Relaxed structures from a DFT study of interstitial H in amorphous Ga-Zn oxide (Ga:Zn = 2:1)

They can include metastable forms and reference structures, such as a clean host or a free molecule. Learned potentials proposed many of the starting structures, and made any amorphous part.

A periodic cell (Ga48HO96Zn24, charge -1), relaxed in r2SCAN:
169
Lattice="12.6909 0 0 0 12.6909 0 0 0 12.6909" pbc="T T T"
Ga 10.431 2.017 0.074
Ga 10.425 11.536 0.122
O 11.598 0.467 0.203
O 3.884 2.331 0.167
O 3.288 6.165 0.275
O 8.222 9.868 0.315
O 5.398 9.274 0.352
Ga 7.69 0.662 0.517
Ga 5.548 3.008 0.47
Zn 1.005 10.406 0.549
Ga 7.466 5.537 0.644
O 7.296 7.346 0.64
Ga 8.94 8.201 0.683
O 1.156 4.222 0.801
Ga 2.249 2.737 0.853
O 3.61 11.996 0.946
O 2.617 9.131 1.034
O 8.893 1.9 1.08
Ga 4.113 10.26 1.181
O 12.348 8.934 1.312
O 11.549 5.845 1.484
O 11.298 2.756 1.559
Ga 12.319 4.205 1.843
Ga 0.216 7.223 1.827
O 10.093 10.805 1.792
O 1.544 1.347 1.871
O 7.149 12.223 1.881
Ga 3.233 5.708 2.027
Zn 5.936 8.176 1.986
Ga 8.174 10.638 2.143
O 0.612 11.505 2.215
O 6.072 3.098 2.292
Ga 2.858 0.133 2.437
Ga 12.564 0.529 2.414
O 3.283 3.896 2.444
O 8.048 5.41 2.38
O 9.664 8.11 2.363
O 1.803 6.72 2.642
Ga 11.121 9.233 2.671
Zn 9.757 2.064 2.813
O 4.592 6.876 2.763
O 10.779 0.462 3.009
O 4.346 1.089 2.97
Zn 2.993 8.377 2.969
O 7.163 9.293 2.993
O 4.375 9.846 2.975
Zn 5.956 0.037 3.275
Ga 7.31 4.036 3.293
Ga 4.512 2.88 3.365
O 0.008 4.183 3.6
O 12.035 7.606 3.637
Zn 8.984 6.734 3.653
O 8.524 2.847 4.015
Ga 0.946 10.813 4.009
O 8.647 11.058 4.017
O 2.541 11.898 3.986
O 11.608 10.381 4.105
Ga 10.324 11.784 4.144
O 0.369 1.011 4.222
O 1.656 9.104 4.197
Zn 5.201 6.208 4.444
O 10.013 5.336 4.503
Zn 11.811 5.754 4.487
Zn 4.076 10.859 4.646
Ga 12.65 2.714 4.656
O 6.63 4.929 4.746
Ga 7.883 9.486 4.722
O 5.091 2.856 5.068
Ga 0.567 7.92 5.059
O 5.557 12.27 5.091
O 8.544 7.866 5.19
Ga 9.462 3.832 5.307
O 3.552 5.392 5.449
O 10.941 2.693 5.453
O 0.661 6.162 5.606
Zn 1.609 0.354 5.652
O 1.177 3.164 5.918
O 0.829 11.198 5.893
O 10.46 12.36 5.91
Ga 1.903 4.867 5.958
Zn 4.801 1.267 6.089
O 5.294 7.272 6.057
O 6.702 9.88 6.134
Ga 6.451 3.722 6.225
O 3.732 9.87 6.247
Zn 11.737 10.324 6.321
O 9.71 9.829 6.535
Ga 10.919 1.284 6.632
Ga 6.385 11.645 6.65
O 3.134 0.7 6.675
O 8.38 3.998 6.748
O 0.006 8.641 6.684
Ga 5.206 8.935 6.74
Ga 4.37 5.99 7.014
Ga 9.084 8.076 7.032
O 6.449 2.04 7.097
Zn 2.006 10.181 7.144
O 7.987 12.399 7.063
O 12.681 1.127 7.218
O 10.482 6.838 7.314
Ga 9.528 11.417 7.462
O 5.521 4.663 7.563
Ga 0.941 2.874 7.841
O 2.07 4.469 7.784
O 7.688 6.942 7.845
Zn 8.964 5.445 7.895
Ga 7.884 1.38 7.997
O 9.752 1.527 8.041
Ga 11.977 7.661 8.102
O 11.49 11.26 8.122
O 5.25 11.735 8.055
O 3.339 6.801 8.283
Zn 3.137 0.497 8.564
O 12.012 3.444 8.572
O 5.345 8.678 8.596
Ga 0.079 12.533 8.554
H 9.112 8.67 8.69
O 1.995 9.174 8.788
O 1.693 11.744 8.822
Ga 1.988 5.803 9.025
O 0.274 6.403 8.996
O 1.93 1.944 9.055
Ga 6.654 7.486 9.247
Ga 3.609 8.47 9.342
O 9.171 11.163 9.302
Ga 5.909 4.353 9.359
Zn 10.97 2.114 9.503
Zn 11.661 5.053 9.512
O 7.571 3.629 9.628
O 7.348 0.821 9.676
O 9.726 5.536 9.739
O 11.376 8.477 9.706
Zn 10.886 10.387 9.79
Ga 5.052 11.38 9.812
O 12.037 0.583 10.085
O 5.817 6.048 10.068
Zn 9.503 7.712 10.072
O 4.734 3.237 10.201
O 4.235 0.328 10.309
Ga 1.929 10.497 10.252
Zn 2.792 2.966 10.41
O 3.794 10.207 10.399
Ga 8.079 12.024 10.421
Zn 5.776 1.633 10.452
O 2.118 4.842 10.617
O 7.543 8.29 10.648
Ga 8.906 4.137 10.713
O 3.48 7.496 10.874
O 6.547 11.06 10.897
O 10.044 2.687 11.111
O 11.896 4.945 11.494
O 1.228 9.288 11.5
Ga 0.37 0.583 11.595
Zn 4.633 5.997 11.607
Zn 12.075 8.589 11.662
O 11.294 10.482 11.666
O 1.533 11.851 11.725
O 1.602 1.937 11.865
Ga 6.788 9.457 11.863
Zn 3.24 0.394 12.004
Ga 0.983 5.274 11.964
O 10.185 7.57 12.107
O 8.895 12.423 12.077
O 6.43 1.612 12.339
Ga 2.415 7.912 12.296
O 8.995 4.956 12.404
Ga 10.665 5.822 12.517
O 0.743 7.002 12.576
O 5.978 4.726 12.66

A periodic cell (Ga48HO96Zn24, charge -1), relaxed in HSE06:
169
Lattice="12.6909 0 0 0 12.6909 0 0 0 12.6909" pbc="T T T"
Ga 10.429 2.015 0.059
Ga 10.414 11.543 0.106
O 11.572 0.466 0.162
O 3.886 2.355 0.171
O 3.291 6.168 0.278
O 8.22 9.866 0.321
O 5.407 9.289 0.352
Ga 7.686 0.656 0.51
Ga 5.549 3.017 0.478
Zn 1.011 10.398 0.547
Ga 7.475 5.54 0.653
O 7.306 7.344 0.653
Ga 8.941 8.205 0.686
O 1.153 4.197 0.789
Ga 2.248 2.72 0.851
O 3.601 11.991 0.947
O 2.621 9.133 1.023
O 8.9 1.876 1.068
Ga 4.112 10.259 1.176
O 12.354 8.938 1.312
O 11.28 2.773 1.531
O 11.566 5.84 1.483
Ga 12.322 4.194 1.832
Ga 0.219 7.227 1.822
O 10.094 10.817 1.779
O 1.551 1.342 1.889
O 7.16 12.229 1.885
Ga 3.239 5.714 2.027
Zn 5.939 8.186 1.985
Ga 8.18 10.643 2.14
O 0.624 11.499 2.235
O 6.071 3.107 2.296
Ga 2.874 0.132 2.443
O 8.049 5.408 2.385
O 9.671 8.124 2.362
Ga 12.599 0.513 2.472
O 3.289 3.909 2.454
O 1.804 6.721 2.63
Ga 11.125 9.246 2.66
Zn 9.769 2.061 2.791
O 4.592 6.878 2.772
O 10.81 0.468 3.025
O 4.355 1.094 2.966
Zn 2.992 8.376 2.964
O 7.168 9.305 2.991
O 4.372 9.848 2.965
Zn 5.971 0.057 3.28
Ga 7.313 4.036 3.295
Ga 4.512 2.885 3.365
O 12.686 4.16 3.588
O 12.043 7.608 3.627
Zn 8.998 6.738 3.659
O 8.542 2.857 3.998
Ga 0.962 10.802 4.018
O 8.662 11.053 4.01
O 2.55 11.898 3.987
O 11.612 10.383 4.098
Ga 10.332 11.783 4.143
O 0.393 1.025 4.248
O 1.659 9.095 4.206
O 10.022 5.342 4.518
Zn 11.823 5.75 4.45
Zn 5.183 6.199 4.459
Zn 4.088 10.855 4.641
Ga 12.649 2.719 4.676
O 6.617 4.917 4.741
Ga 7.886 9.489 4.714
O 5.086 2.855 5.065
Ga 0.559 7.916 5.056
O 5.566 12.269 5.09
O 8.54 7.874 5.191
Ga 9.465 3.833 5.3
O 10.938 2.688 5.457
O 3.547 5.386 5.477
O 0.665 6.16 5.587
Zn 1.624 0.343 5.666
O 1.164 3.178 5.935
O 0.837 11.189 5.893
O 10.46 12.36 5.905
Ga 1.896 4.874 5.974
Zn 4.805 1.267 6.088
O 5.281 7.264 6.071
O 6.698 9.875 6.12
Ga 6.45 3.722 6.225
O 3.75 9.867 6.243
Zn 11.738 10.32 6.323
O 9.709 9.83 6.534
Ga 10.916 1.28 6.631
Ga 6.387 11.633 6.644
O 3.142 0.703 6.691
O 8.379 4.008 6.732
O 12.681 8.628 6.677
Ga 5.214 8.928 6.743
Ga 4.369 5.984 7.033
Ga 9.079 8.084 7.032
O 7.986 12.391 7.05
O 6.462 2.039 7.082
Zn 2.03 10.18 7.14
O 12.671 1.127 7.227
O 10.466 6.846 7.324
Ga 9.525 11.415 7.452
O 5.526 4.662 7.568
O 2.05 4.477 7.793
Ga 0.925 2.881 7.852
Zn 8.953 5.453 7.89
O 7.689 6.958 7.857
Ga 7.88 1.361 7.986
O 9.743 1.522 8.029
Ga 11.963 7.659 8.098
O 11.482 11.258 8.117
O 5.272 11.715 8.055
O 3.338 6.789 8.303
Ga 0.068 12.525 8.55
Zn 3.111 0.508 8.579
O 12.001 3.444 8.579
O 5.339 8.668 8.595
H 9.097 8.694 8.697
O 2.01 9.176 8.782
O 1.679 11.742 8.833
Ga 1.975 5.807 9.03
O 0.264 6.405 8.985
O 1.925 1.965 9.06
Ga 6.652 7.493 9.255
Ga 3.612 8.465 9.349
O 9.162 11.18 9.287
Ga 5.912 4.358 9.364
Zn 10.957 2.105 9.496
Zn 11.66 5.054 9.52
O 7.57 3.649 9.645
O 7.341 0.824 9.666
O 9.722 5.538 9.739
O 11.367 8.472 9.699
Zn 10.858 10.373 9.777
Ga 5.049 11.378 9.807
O 12.047 0.589 10.074
O 5.816 6.052 10.064
Zn 9.5 7.688 10.065
O 4.738 3.239 10.193
Ga 1.929 10.486 10.248
O 4.233 0.321 10.309
Zn 2.798 2.983 10.408
O 3.791 10.21 10.39
Ga 8.067 12.026 10.407
Zn 5.771 1.632 10.465
O 2.102 4.85 10.62
Ga 8.909 4.148 10.719
O 7.534 8.288 10.659
O 3.493 7.509 10.888
O 6.545 11.055 10.884
O 10.044 2.7 11.105
O 11.895 4.958 11.5
O 1.228 9.273 11.489
Ga 0.36 0.564 11.592
Zn 4.645 6.008 11.616
Zn 12.067 8.601 11.649
O 11.271 10.48 11.653
O 1.512 11.827 11.725
O 1.621 1.889 11.875
Ga 6.793 9.467 11.864
Zn 3.219 0.383 11.998
Ga 0.978 5.275 11.974
O 10.185 7.567 12.119
O 8.873 12.412 12.065
Ga 2.413 7.907 12.296
O 6.426 1.618 12.352
O 8.999 4.965 12.407
Ga 10.668 5.825 12.527
O 0.749 6.998 12.582
O 5.991 4.729 12.67

A periodic cell (Ga48HO96Zn24, charge -1), relaxed in r2SCAN:
169
Lattice="12.6909 0 0 0 12.6909 0 0 0 12.6909" pbc="T T T"
Ga 10.201 1.782 0.004
O 3.921 2.335 0.2
O 3.236 6.12 0.229
Ga 10.571 11.513 0.197
O 5.493 9.421 0.283
O 11.781 0.414 0.37
Ga 7.515 0.46 0.392
O 8.365 9.905 0.368
Ga 5.571 3.046 0.468
Zn 1.018 10.382 0.526
Ga 7.461 5.537 0.638
O 7.303 7.34 0.627
Ga 8.937 8.187 0.657
O 1.102 4.148 0.77
Ga 2.277 2.728 0.86
O 3.621 12.02 0.944
O 2.651 9.134 0.956
O 8.705 1.719 1.1
Ga 4.138 10.284 1.137
O 12.349 8.897 1.297
O 11.059 2.759 1.406
O 11.532 5.795 1.474
Ga 12.213 4.08 1.74
Ga 0.196 7.169 1.804
O 1.541 1.339 1.86
Zn 5.929 8.19 1.879
O 10.171 10.829 1.872
O 7.131 12.166 1.935
Ga 3.231 5.712 1.997
Ga 8.212 10.633 2.169
O 0.611 11.449 2.212
Ga 12.534 0.475 2.329
O 6.04 3.153 2.3
O 9.662 8.11 2.346
Ga 2.852 0.142 2.436
O 3.242 3.908 2.442
O 8.072 5.382 2.358
O 1.803 6.725 2.612
Zn 9.647 2.014 2.745
O 4.603 6.873 2.708
Ga 11.139 9.208 2.677
Zn 2.959 8.389 2.918
O 7.128 9.283 2.947
O 4.355 9.824 2.932
O 4.327 1.109 2.997
O 10.77 0.483 3.055
Zn 5.938 0.056 3.257
Ga 7.309 4.037 3.296
Ga 4.488 2.908 3.36
O 12.609 4.078 3.503
Zn 9.018 6.702 3.577
O 12.017 7.576 3.608
O 8.51 2.849 4.033
Ga 0.939 10.797 4.005
O 8.669 10.985 4.05
O 2.543 11.878 3.969
O 11.614 10.339 4.14
Ga 10.342 11.753 4.124
O 0.362 0.958 4.185
O 1.637 9.083 4.186
Zn 11.832 5.688 4.384
Zn 5.189 6.225 4.408
O 10.015 5.353 4.521
Ga 12.619 2.653 4.616
Zn 4.075 10.841 4.604
O 6.63 4.96 4.732
Ga 7.763 9.466 4.668
Ga 0.53 7.907 5.04
O 5.042 2.922 5.073
O 8.49 7.857 5.12
O 5.535 12.27 5.064
Ga 9.474 3.83 5.303
O 3.535 5.445 5.433
O 10.927 2.659 5.465
O 0.643 6.137 5.543
Zn 1.615 0.349 5.605
O 1.145 3.166 5.867
Ga 1.892 4.859 5.914
O 0.841 11.196 5.892
O 10.461 12.271 5.932
Zn 4.785 1.288 6.033
O 5.381 7.241 6.066
O 6.67 9.885 6.125
Ga 6.447 3.758 6.207
O 3.711 9.836 6.2
Zn 11.759 10.384 6.383
O 3.098 0.796 6.627
Ga 10.92 1.226 6.612
Ga 6.334 11.662 6.634
O 8.383 4.096 6.738
O 12.634 8.63 6.654
Ga 5.179 8.915 6.7
Ga 9.176 8.011 6.826
O 9.747 9.75 6.771
O 6.49 2.054 7.004
Ga 4.359 6.003 7.001
Zn 2.009 10.192 7.135
O 7.959 12.36 7.075
O 12.673 1.116 7.219
O 10.49 6.78 7.235
Ga 9.5 11.411 7.538
O 5.565 4.733 7.564
O 2.04 4.476 7.742
Ga 0.947 2.852 7.797
Ga 7.888 1.385 7.944
Zn 9.009 5.453 7.933
O 5.096 11.846 7.946
O 9.759 1.482 8.026
Ga 11.927 7.665 8.076
O 11.469 11.311 8.194
O 3.318 6.796 8.271
O 8.112 7.33 8.27
Zn 3.175 0.473 8.506
O 5.301 8.655 8.549
O 12.03 3.434 8.562
Ga 0.093 12.576 8.603
O 1.935 9.151 8.749
O 1.692 11.743 8.8
O 1.949 1.925 9.012
Ga 1.946 5.804 8.989
O 0.24 6.452 9.009
Ga 3.56 8.475 9.322
Ga 5.918 4.428 9.372
Ga 6.65 7.688 9.381
O 9.095 11.132 9.375
Zn 10.981 2.119 9.5
Zn 11.694 5.027 9.525
O 7.38 0.887 9.634
O 7.581 3.708 9.559
O 11.094 8.467 9.576
Ga 5.055 11.335 9.71
O 9.758 5.503 9.751
Zn 10.86 10.409 9.837
H 6.342 10.497 10.038
O 5.918 6.143 10.092
Zn 9.407 7.595 10.108
O 12.064 0.61 10.15
O 4.738 3.283 10.166
Ga 1.883 10.489 10.232
O 4.29 0.289 10.292
O 3.731 10.212 10.321
Zn 5.771 1.644 10.449
Zn 2.797 2.967 10.364
Ga 8.276 12.264 10.508
O 2.076 4.828 10.567
Ga 8.897 4.104 10.704
O 7.622 8.554 10.694
O 3.493 7.496 10.859
O 10.001 2.659 11.077
O 1.17 9.231 11.441
O 11.9 4.921 11.486
Zn 4.658 6.035 11.613
Ga 0.421 0.578 11.653
Zn 12.021 8.545 11.719
O 11.327 10.425 11.688
O 1.541 11.801 11.718
O 1.7 1.893 11.843
O 6.987 11.788 11.784
Ga 6.903 9.877 11.866
O 9.39 0.015 12.011
Zn 3.29 0.393 11.981
Ga 0.991 5.24 11.963
O 10.195 7.525 12.105
O 6.489 1.752 12.275
Ga 2.379 7.894 12.25
O 8.963 4.951 12.376
Ga 10.652 5.762 12.511
O 0.722 6.97 12.563
O 5.946 4.782 12.66

A periodic cell (Ga48HO96Zn24, charge -1), relaxed in HSE06:
169
Lattice="12.6909 0 0 0 12.6909 0 0 0 12.6909" pbc="T T T"
Ga 10.203 1.78 -0.001
O 3.922 2.348 0.205
O 3.244 6.128 0.234
Ga 10.568 11.52 0.192
O 5.49 9.421 0.293
Ga 7.523 0.449 0.388
O 11.778 0.414 0.361
O 8.364 9.893 0.385
Ga 5.573 3.043 0.474
Zn 1.031 10.382 0.524
Ga 7.468 5.534 0.646
O 7.309 7.334 0.641
Ga 8.938 8.182 0.672
O 1.1 4.132 0.759
Ga 2.274 2.715 0.851
O 3.616 12.012 0.946
O 2.651 9.136 0.955
O 8.714 1.703 1.092
Ga 4.136 10.28 1.142
O 12.347 8.893 1.291
O 11.057 2.761 1.393
O 11.547 5.788 1.468
Ga 12.216 4.072 1.732
Ga 0.199 7.171 1.8
O 1.542 1.331 1.854
Zn 5.929 8.193 1.893
O 10.172 10.829 1.861
O 7.148 12.167 1.937
Ga 3.233 5.714 1.996
Ga 8.218 10.633 2.174
O 0.608 11.445 2.217
Ga 12.54 0.466 2.335
O 6.039 3.157 2.303
Ga 2.858 0.144 2.433
O 3.248 3.917 2.448
O 8.066 5.38 2.366
O 9.668 8.112 2.354
O 1.803 6.724 2.601
Zn 9.652 2.006 2.735
O 4.598 6.869 2.721
Ga 11.142 9.214 2.669
Zn 2.956 8.386 2.919
O 4.356 9.819 2.928
O 4.329 1.113 2.988
O 7.135 9.288 2.953
O 10.781 0.478 3.061
Zn 5.947 0.071 3.251
Ga 7.305 4.036 3.302
Ga 4.487 2.909 3.356
O 12.595 4.062 3.494
Zn 9.022 6.7 3.59
O 12.023 7.579 3.598
O 8.521 2.86 4.021
Ga 0.943 10.793 4.004
O 8.683 10.976 4.048
O 2.543 11.875 3.958
O 11.617 10.339 4.131
Ga 10.348 11.75 4.126
O 0.371 0.971 4.177
O 1.632 9.08 4.189
Zn 11.841 5.686 4.358
Zn 5.167 6.21 4.427
O 10.025 5.354 4.532
Ga 12.613 2.653 4.623
Zn 4.078 10.841 4.598
O 6.62 4.95 4.733
Ga 7.768 9.467 4.668
Ga 0.52 7.91 5.037
O 5.049 2.916 5.064
O 8.483 7.861 5.131
O 5.544 12.268 5.053
Ga 9.475 3.831 5.301
O 10.92 2.651 5.464
O 3.529 5.431 5.463
O 0.647 6.142 5.525
Zn 1.618 0.345 5.596
O 1.124 3.179 5.877
Ga 1.879 4.864 5.926
O 0.846 11.191 5.886
O 10.457 12.27 5.931
Zn 4.787 1.285 6.027
O 5.361 7.234 6.079
O 6.662 9.882 6.114
Ga 6.448 3.756 6.211
O 3.722 9.831 6.193
Zn 11.763 10.383 6.386
O 3.094 0.808 6.619
Ga 10.913 1.222 6.612
Ga 6.332 11.655 6.623
O 8.383 4.107 6.729
O 12.62 8.621 6.651
Ga 5.18 8.909 6.7
Ga 9.166 8.017 6.834
O 9.742 9.749 6.775
O 6.504 2.051 6.994
Ga 4.355 5.994 7.021
Zn 2.031 10.198 7.132
O 7.954 12.345 7.074
O 12.659 1.117 7.226
O 10.474 6.787 7.243
Ga 9.499 11.408 7.534
O 5.565 4.726 7.571
O 2.01 4.486 7.748
Ga 0.927 2.859 7.802
Ga 7.882 1.363 7.941
Zn 9.006 5.459 7.935
O 5.089 11.856 7.919
O 9.749 1.474 8.018
Ga 11.911 7.665 8.074
O 11.467 11.313 8.19
O 3.32 6.783 8.295
O 8.109 7.343 8.282
Zn 3.157 0.486 8.499
O 5.3 8.65 8.546
O 12.015 3.432 8.57
Ga 0.088 12.573 8.601
O 1.958 9.159 8.748
O 1.685 11.745 8.806
O 1.946 1.945 9.005
Ga 1.931 5.81 8.991
O 0.229 6.457 8.999
Ga 3.569 8.475 9.332
Ga 5.923 4.433 9.379
Ga 6.646 7.696 9.388
O 9.098 11.143 9.368
Zn 10.971 2.106 9.498
Zn 11.693 5.029 9.53
O 7.379 0.884 9.634
O 7.579 3.719 9.584
O 11.084 8.468 9.571
Ga 5.06 11.348 9.682
O 9.754 5.502 9.756
Zn 10.851 10.405 9.832
H 6.384 10.555 9.968
O 12.075 0.612 10.148
O 5.918 6.149 10.088
Zn 9.405 7.59 10.112
O 4.742 3.288 10.163
Ga 1.9 10.487 10.23
O 4.293 0.292 10.282
O 3.747 10.222 10.31
Zn 2.798 2.982 10.355
Zn 5.771 1.647 10.459
Ga 8.258 12.249 10.503
O 2.064 4.84 10.57
Ga 8.903 4.108 10.714
O 7.602 8.569 10.701
O 3.513 7.517 10.877
O 10.006 2.665 11.081
O 1.18 9.229 11.436
O 11.9 4.934 11.491
Zn 4.67 6.045 11.621
Ga 0.423 0.57 11.65
Zn 12.022 8.563 11.733
O 11.322 10.434 11.684
O 1.539 11.794 11.714
O 1.711 1.872 11.842
O 6.991 11.766 11.787
Ga 6.905 9.868 11.892
O 9.378 0.008 12.004
Zn 3.289 0.381 11.973
Ga 0.987 5.243 11.969
O 10.19 7.525 12.116
O 6.479 1.735 12.292
Ga 2.383 7.894 12.254
O 8.969 4.958 12.381
Ga 10.654 5.767 12.515
O 0.731 6.97 12.565
O 5.961 4.774 12.667

A periodic cell (Ga48HO96Zn24, charge -1), relaxed in r2SCAN:
169
Lattice="12.6909 0 0 0 12.6909 0 0 0 12.6909" pbc="T T T"
Ga 10.357 2.045 0.053
O 3.164 5.366 0.12
O 11.542 0.522 0.176
Ga 10.353 11.601 0.152
O 3.915 2.229 0.265
O 5.395 9.236 0.297
O 8.236 9.844 0.315
Ga 7.635 0.589 0.503
Ga 5.553 2.986 0.454
Ga 7.518 5.484 0.595
O 7.336 7.293 0.56
Ga 8.954 8.176 0.634
Zn 0.931 10.52 0.584
O 1.027 4.073 0.825
Ga 2.291 2.748 0.902
O 3.643 11.998 0.915
O 2.545 9.241 0.998
O 8.835 1.824 1.077
Ga 4.133 10.254 1.129
O 12.311 8.948 1.291
O 11.116 2.877 1.531
O 11.525 5.896 1.498
O 1.569 1.289 1.841
Ga 0.21 7.227 1.83
Ga 12.234 4.228 1.861
Ga 3.194 5.58 1.933
Zn 5.934 8.064 1.851
O 10.05 10.879 1.853
O 7.138 12.135 1.873
Ga 8.141 10.534 2.188
O 6.027 3.14 2.299
O 8.072 5.373 2.341
O 9.664 8.138 2.321
O 0.548 11.509 2.268
Ga 2.922 0.117 2.425
Ga 12.633 0.567 2.497
O 3.164 3.805 2.54
O 4.533 6.771 2.519
O 1.83 6.694 2.561
Ga 11.12 9.228 2.69
Zn 9.713 2.131 2.79
Zn 3.024 8.315 2.896
O 7.082 9.232 2.936
O 4.33 9.838 2.937
O 10.838 0.571 3.023
O 4.387 1.058 3.014
Zn 5.942 12.622 3.247
Ga 7.267 4.072 3.307
Ga 4.493 2.86 3.383
Zn 9.04 6.712 3.546
O 12.671 4.217 3.601
O 12.052 7.636 3.645
O 8.493 2.88 4.036
Ga 0.98 10.808 4.009
O 8.648 11.185 4.044
O 2.571 11.882 3.976
O 1.692 9.103 4.141
O 11.593 10.378 4.116
Ga 10.397 11.836 4.064
O 0.442 1.073 4.272
Zn 5.27 6.514 4.41
O 10.047 5.346 4.458
Zn 11.84 5.778 4.55
Ga 0.023 2.784 4.691
O 6.532 4.947 4.735
Ga 6.71 8.445 4.656
H 8.568 10.507 4.735
Zn 4.027 10.715 4.685
Ga 0.612 7.956 5.05
O 4.899 2.934 5.138
O 8.441 7.819 5.051
O 5.538 12.226 5.07
Ga 9.46 3.871 5.301
O 10.97 2.746 5.452
O 3.701 5.852 5.587
O 0.76 6.2 5.556
Zn 1.677 0.345 5.662
O 1.321 3.274 5.863
Ga 2.095 4.995 5.921
O 0.858 11.204 5.884
O 10.511 12.352 5.869
Zn 4.82 1.245 6.027
O 6.643 9.776 6.08
Ga 6.372 3.775 6.209
O 3.664 9.701 6.291
Zn 11.775 10.399 6.333
Ga 6.505 11.581 6.5
Ga 10.944 1.297 6.577
O 9.819 9.813 6.643
O 3.224 0.56 6.699
O 8.382 4.158 6.737
Ga 9.162 8.096 6.697
O 0.086 8.703 6.688
O 6.507 2.055 6.977
O 8.031 12.414 6.988
O 10.558 6.88 7.054
O 0.02 1.194 7.167
Ga 4.492 6.176 7.236
Ga 5.183 9.322 7.242
Zn 1.95 10.087 7.173
O 5.756 7.488 7.272
Ga 9.559 11.449 7.465
O 5.491 4.655 7.607
O 2.145 4.577 7.731
Ga 0.999 2.982 7.773
Zn 9.141 5.55 7.819
Ga 7.902 1.401 7.943
O 9.771 1.546 7.993
Ga 11.913 7.718 8.038
O 5.392 11.273 7.97
O 11.471 11.369 8.149
O 8.261 7.379 8.232
O 12.063 3.524 8.508
O 3.331 6.897 8.479
Ga 0.078 12.65 8.549
Zn 3.118 0.519 8.584
O 1.646 11.797 8.833
O 1.973 9.227 8.906
O 1.958 2.01 8.97
Ga 1.914 5.87 8.988
O 0.22 6.512 8.963
Ga 6.563 7.575 9.123
O 5.261 9.022 9.171
O 9.075 11.078 9.25
Zn 11 2.208 9.441
Ga 5.909 4.359 9.402
O 11.063 8.515 9.522
O 7.31 0.786 9.578
O 7.553 3.606 9.642
Zn 11.784 5.056 9.609
Ga 3.517 8.482 9.602
O 9.808 5.482 9.679
Zn 10.842 10.447 9.781
Ga 5.008 11.167 9.809
O 5.793 6.097 10.032
Zn 9.365 7.621 10.005
O 12.056 0.695 10.078
O 4.271 0.237 10.202
O 4.731 3.228 10.242
Ga 1.808 10.608 10.289
Zn 5.761 1.59 10.426
Zn 2.774 3.005 10.38
Ga 8.023 12 10.374
O 1.993 4.811 10.481
O 7.571 8.307 10.585
Ga 8.928 4.14 10.657
O 3.608 10.301 10.666
O 6.509 11.069 10.934
O 10.049 2.695 11.066
O 3.433 7.487 11.146
O 12.044 4.991 11.532
O 0.971 9.355 11.453
Ga 0.344 0.675 11.622
Zn 4.58 5.877 11.596
O 11.162 10.533 11.662
O 1.69 1.93 11.836
Zn 11.853 8.68 11.761
Ga 6.814 9.435 11.83
O 1.434 11.886 11.78
Zn 3.271 0.398 11.964
O 8.841 12.417 12.026
Ga 1.24 5.255 12.082
O 10.218 7.552 12.078
Ga 2.182 8.166 12.235
O 6.413 1.574 12.311
O 9.055 4.959 12.348
Ga 10.744 5.802 12.484
O 6.037 4.679 12.598
O 0.827 6.982 12.654
